Relaxed structures: Fm-3m LaTe(100) on Fm-3m ZrN(100)

1 cell of LaTe(100) on 2 of ZrN(100), with [01-1] along [001]; the film is strained by +0.2% and +0.2% in the plane and +0.2% along its normal. The learned potential PET-MAD placed the film on the substrate, for up to three pairs of terminations. DFT then relaxed up to 6 Å on each side of the interface, with the rest of the substrate held and the rest of the film rigid, and the same atoms of each slab alone.

The interface (4 La, 12 N, 4 Te and 12 Zr atoms), relaxed in r2SCAN+rVV10:
32
Lattice="3.2387 3.2387 0 -3.2387 3.2387 0 0 0 38.4" pbc="T T F"
N -3.234 3.24 7.018
N 0.004 3.24 7.018
Zr -1.618 1.62 7.221
Zr -1.618 4.858 7.221
N -1.617 1.619 9.373
Zr -0.001 3.237 9.405
Zr 3.238 3.238 9.405
N -1.617 4.857 9.373
N 0 0 11.682
Zr -1.619 1.619 11.682
Zr 1.619 1.619 11.682
N 0 3.239 11.682
Zr 0 0 13.972
N -1.619 1.619 13.972
N 1.619 1.619 13.972
Zr 0 3.239 13.972
Zr -1.615 1.615 16.202
N -3.232 3.232 16.345
N 0.004 3.235 16.345
Zr -1.613 4.851 16.298
N 1.627 4.849 18.392
Zr -3.235 3.234 18.546
Zr 0.011 3.227 18.547
N -1.61 4.848 18.657
La -1.554 4.793 21.417
Te -1.544 1.545 21.485
La -1.477 1.478 24.676
Te -1.478 4.718 24.733
Te -1.465 1.472 27.864
La -1.466 4.711 28.021
La -1.467 1.478 30.938
Te -1.465 4.716 31.352

The strained slab of Fm-3m LaTe(100) alone (4 La and 4 Te atoms), relaxed in r2SCAN+rVV10:
8
Lattice="3.2387 3.2387 0 -3.2387 3.2387 0 0 0 24" pbc="T T F"
Te -1.281 1.308 6.962
La -1.281 4.547 7.419
La -1.278 1.304 10.305
Te -1.278 4.543 10.5
Te -1.275 1.303 13.542
La -1.276 4.542 13.698
La -1.277 1.308 16.615
Te -1.275 4.546 17.029
